Relaxed surfaces of Se7Zn2Mg5 (P3m1)

Miller indices refer to the conventional cell with roughly a = 3.9 Å, c = 22.5 Å. A slab's termination, or an adsorbate's site, needn't be the most stable one. Unless it was free, the lattice is the bulk crystal's, which may come from another functional.

A (10-14) slab (20 Mg, 28 Se and 8 Zn atoms), relaxed in r2SCAN+rVV10 with the first 26 atoms held:
56
Lattice="3.9143 0 0 0 26.2257 0 0 0 24.9646" pbc="T T F"
Se 0 22.841 10.434
Mg 1.957 20.697 10.46
Se 0 18.942 10.72
Zn 0 1.594 10.802
Mg 1.957 16.836 10.768
Se 0 15.077 11.025
Mg 1.957 12.972 11.074
Se 1.957 0.175 11.264
Se 0 11.212 11.331
Mg 1.957 9.107 11.379
Se 0 7.348 11.637
Mg 1.957 5.226 11.675
Se 0 3.58 12.001
Zn 0 22.657 12.963
Se 1.957 21.088 13.336
Mg 0 18.945 13.361
Se 1.957 17.189 13.621
Mg 0 15.084 13.669
Zn 1.957 26.067 13.703
Se 1.957 13.324 13.927
Mg 0 11.219 13.975
Se 1.957 9.46 14.233
Se 0 24.648 14.166
Mg 0 7.354 14.281
Se 1.957 5.595 14.538
Mg 0 3.473 14.577
Se 1.957 24.415 7.478
Se 1.957 20.533 7.733
Mg 0 22.272 7.847
Zn 0 25.857 7.811
Se 1.957 16.718 8.028
Se 0 1.968 8.203
Mg 0 18.518 8.155
Se 1.957 12.907 8.329
Zn 1.957 3.308 8.482
Mg 0 14.733 8.452
Se 1.957 9.128 8.628
Se 1.957 5.554 8.823
Mg 0 10.958 8.755
Mg 0 7.238 9.033
Zn 1.957 24.383 10.041
Se 1.957 1.854 14.796
Se 0 19.262 16.071
Zn 1.957 20.83 16.13
Mg 1.957 17.166 16.222
Mg 1.957 13.334 16.537
Se 0 15.406 16.501
Mg 1.957 9.475 16.842
Se 0 11.557 16.8
Zn 0 24.207 16.786
Mg 1.957 5.609 17.138
Se 0 7.702 17.113
Se 1.957 22.839 17.279
Mg 1.957 1.724 17.355
Se 0 3.832 17.405
Se 0 0.035 17.987

A (11-20) slab (30 Mg, 42 Se and 12 Zn atoms), relaxed in r2SCAN+rVV10 with the first 28 atoms held:
84
Lattice="6.7797 0 0 0 22.4483 0 0 0 24.1057" pbc="T T F"
Se 0 0.14 11.074
Zn 4.52 1.291 11.074
Se 4.52 3.617 11.074
Zn 2.26 4.593 11.074
Se 2.26 6.913 11.074
Mg 0 8.152 11.074
Se 4.52 9.949 11.074
Mg 2.26 11.322 11.074
Se 0 13.099 11.074
Mg 4.52 14.472 11.074
Se 2.26 16.249 11.074
Mg 0 17.622 11.074
Se 4.52 19.399 11.074
Mg 2.26 20.767 11.074
Se 3.39 0.14 13.031
Zn 1.13 1.291 13.031
Se 1.13 3.617 13.031
Zn 5.65 4.593 13.031
Se 5.65 6.913 13.031
Mg 3.39 8.152 13.031
Se 1.13 9.949 13.031
Mg 5.65 11.322 13.031
Se 3.39 13.099 13.031
Mg 1.13 14.472 13.031
Se 5.65 16.249 13.031
Mg 3.39 17.622 13.031
Se 1.13 19.399 13.031
Mg 5.65 20.767 13.031
Se 1.959 6.907 6.639
Se 4.53 3.706 6.841
Se 4.377 9.814 7.11
Se 6.707 12.945 7.145
Se 2.194 16.135 7.132
Se 4.546 19.281 7.146
Se 0.052 0.007 7.241
Zn 2.393 4.776 7.418
Mg 6.574 8.107 7.433
Zn 4.975 1.536 7.473
Mg 2.282 11.284 7.484
Mg 4.628 14.416 7.48
Mg 0.112 17.612 7.473
Mg 2.528 20.791 7.525
Mg 3.174 8.022 8.767
Zn 5.558 4.466 8.949
Mg 1.071 14.456 8.944
Mg 3.345 17.602 8.934
Zn 1.104 1.259 9.018
Mg 5.562 11.261 8.954
Mg 5.644 20.77 8.964
Se 3.431 0.245 9.052
Se 1.095 3.611 9.101
Se 1.029 9.82 9.095
Se 3.314 13.03 9.126
Se 5.595 16.192 9.128
Se 1.135 19.371 9.122
Se 5.433 6.792 9.189
Se 2.043 6.792 14.916
Se 4.485 3.611 15.004
Se 4.419 9.82 15.01
Se 6.704 13.03 14.98
Se 2.205 16.192 14.978
Se 4.525 19.371 14.984
Se 0.042 0.245 15.054
Zn 4.494 1.259 15.088
Mg 2.254 20.77 15.142
Zn 2.168 4.466 15.156
Mg 2.172 11.261 15.151
Mg 4.461 14.456 15.162
Mg 6.735 17.602 15.172
Mg 6.564 8.022 15.339
Zn 1.585 1.536 16.633
Mg 5.672 11.284 16.622
Mg 1.238 14.416 16.626
Mg 3.502 17.612 16.633
Mg 5.918 20.791 16.581
Zn 5.783 4.776 16.687
Mg 3.184 8.107 16.672
Se 3.442 0.007 16.865
Se 0.987 9.814 16.996
Se 3.317 12.945 16.961
Se 5.584 16.135 16.974
Se 1.157 19.281 16.96
Se 1.14 3.706 17.265
Se 5.349 6.907 17.466

A (10-13) slab (40 Mg, 56 Se and 16 Zn atoms), relaxed in r2SCAN+rVV10 with the first 44 atoms held:
112
Lattice="7.8286 0 0 1.9571 24.6444 0 0 0 26.6712" pbc="T T F"
Mg 1.957 7.049 11.302
Mg 5.871 7.049 11.302
Zn 3.914 20.691 11.28
Zn 7.829 20.691 11.28
Zn 1.957 24.165 11.613
Zn 5.871 24.165 11.613
Se 3.914 5.333 11.765
Se 7.829 5.333 11.765
Se 1.957 19.177 11.835
Se 5.871 19.177 11.835
Mg 1.957 3.229 12.053
Mg 5.871 3.229 12.053
Mg 3.914 17.052 12.112
Mg 7.829 17.052 12.112
Se 3.914 22.81 12.24
Se 7.829 22.81 12.24
Se 3.914 1.634 12.571
Se 7.829 1.634 12.571
Se 1.957 15.339 12.577
Se 5.871 15.339 12.577
Mg 3.914 13.254 12.873
Mg 7.829 13.254 12.873
Se 1.957 11.537 13.336
Se 5.871 11.537 13.336
Mg 3.914 9.452 13.632
Mg 7.829 9.452 13.632
Se 1.957 7.735 14.094
Se 5.871 7.735 14.094
Mg 3.914 5.65 14.39
Mg 7.829 5.65 14.39
Zn 1.957 19.292 14.368
Zn 5.871 19.292 14.368
Zn 3.914 22.766 14.701
Zn 7.829 22.766 14.701
Se 1.957 3.934 14.853
Se 5.871 3.934 14.853
Se 3.914 17.778 14.922
Se 7.829 17.778 14.922
Mg 3.914 1.831 15.141
Mg 7.829 1.831 15.141
Mg 1.957 15.653 15.2
Mg 5.871 15.653 15.2
Se 1.957 21.411 15.328
Se 5.871 21.411 15.328
Se 1.957 13.892 7.01
Mg 3.635 12.105 7.733
Mg 8.108 12.105 7.733
Se 5.871 10.674 7.783
Se 1.957 10.163 7.899
Se 5.872 6.746 8.539
Mg 3.923 8.496 8.495
Mg 7.823 8.493 8.496
Se 1.961 6.643 8.591
Se 3.852 20.429 8.727
Se 7.881 20.419 8.725
Zn 1.948 21.887 8.8
Se 1.945 24.217 8.999
Se 5.886 24.223 8.978
Zn 1.975 0.9 9.133
Zn 5.855 0.955 9.125
Zn 5.873 21.843 9.115
Se 1.945 3.162 9.21
Se 5.88 3.225 9.174
Mg 3.888 4.864 9.209
Mg 7.852 4.883 9.206
Mg 1.959 18.358 9.3
Mg 5.875 18.356 9.349
Se 3.953 16.661 9.419
Se 7.794 16.659 9.42
Mg 1.957 14.648 9.483
Mg 5.872 14.775 10.071
Se 3.942 12.935 10.219
Se 7.8 12.934 10.219
Mg 5.872 10.953 10.576
Mg 1.957 10.86 10.708
Se 3.936 9.117 10.991
Se 7.807 9.116 10.99
Se 3.904 13.865 15.492
Se 7.838 13.865 15.492
Se 1.957 0.246 15.551
Se 5.872 0.245 15.554
Mg 5.872 11.905 16.012
Mg 1.958 11.852 16.117
Se 3.887 10.083 16.351
Se 7.856 10.083 16.351
Mg 1.956 7.858 16.66
Se 3.896 6.245 17.174
Se 7.845 6.246 17.174
Mg 5.871 7.965 17.288
Mg 5.871 4.156 17.435
Mg 1.958 4.185 17.455
Zn 3.97 17.965 17.556
Zn 7.773 17.968 17.555
Se 1.957 16.311 17.827
Se 5.871 16.36 17.78
Se 3.913 2.477 17.917
Se 7.831 2.479 17.917
Zn 1.957 21.313 17.972
Zn 5.871 21.296 18
Mg 1.953 0.377 18.11
Mg 5.875 0.379 18.112
Mg 3.834 14.421 18.051
Mg 7.91 14.419 18.051
Se 5.872 12.872 18.634
Se 3.904 19.996 18.64
Se 7.839 19.998 18.641
Mg 4.215 10.847 18.807
Mg 7.528 10.847 18.807
Se 1.957 12.457 18.777
Se 5.87 23.449 18.985
Se 1.957 23.451 18.993
Se 5.871 9.145 19.636

A (10-12) slab (20 Mg, 28 Se and 8 Zn atoms), relaxed in r2SCAN+rVV10 with the first 19 atoms held:
56
Lattice="3.9143 0 0 0 23.4498 0 0 0 27.2238" pbc="T T F"
Mg 1.957 10.511 11.474
Se 1.957 18.898 11.646
Se 0 8.871 12.159
Mg 0 16.869 12.214
Mg 1.957 6.824 12.721
Zn 0 3.09 12.774
Se 1.957 15.228 12.899
Zn 1.957 23.052 12.901
Se 0 5.311 13.445
Mg 0 13.201 13.467
Se 1.957 1.829 13.574
Se 0 21.624 13.65
Se 1.957 11.56 14.152
Mg 1.957 19.554 14.205
Mg 0 9.531 14.719
Se 0 17.918 14.891
Se 1.957 7.891 15.404
Mg 1.957 15.889 15.459
Mg 0 5.844 15.967
Se 0 23.181 7.127
Se 1.957 13.157 7.532
Mg 1.957 21.574 7.681
Mg 0 11.715 8.284
Se 0 19.619 8.271
Se 1.957 9.692 8.922
Mg 1.957 17.81 9.11
Zn 0 0.357 9.365
Mg 0 8.065 9.572
Se 0 16.135 9.705
Mg 1.957 14.102 9.822
Zn 1.957 4.032 10.026
Se 1.957 6.317 10.032
Se 0 2.643 10.303
Se 1.957 22.546 10.541
Mg 0 20.461 10.687
Se 0 12.457 11.015
Zn 1.957 2.188 15.94
Zn 0 21.973 16.002
Se 0 14.179 16.314
Mg 1.957 12.216 16.592
Se 1.957 4.299 16.842
Se 0 0.72 16.96
Se 1.957 20.778 17.11
Mg 0 18.727 17.333
Se 0 10.612 17.65
Mg 1.957 8.262 17.938
Se 1.957 17.114 18.14
Zn 1.957 23.241 18.317
Mg 0 15.373 18.615
Se 0 6.881 18.732
Mg 1.957 4.731 19.403
Mg 0 12.319 19.427
Se 1.957 13.801 19.917
Zn 0 1.489 20.545
Se 1.957 0.017 20.614
Se 0 3.777 20.726
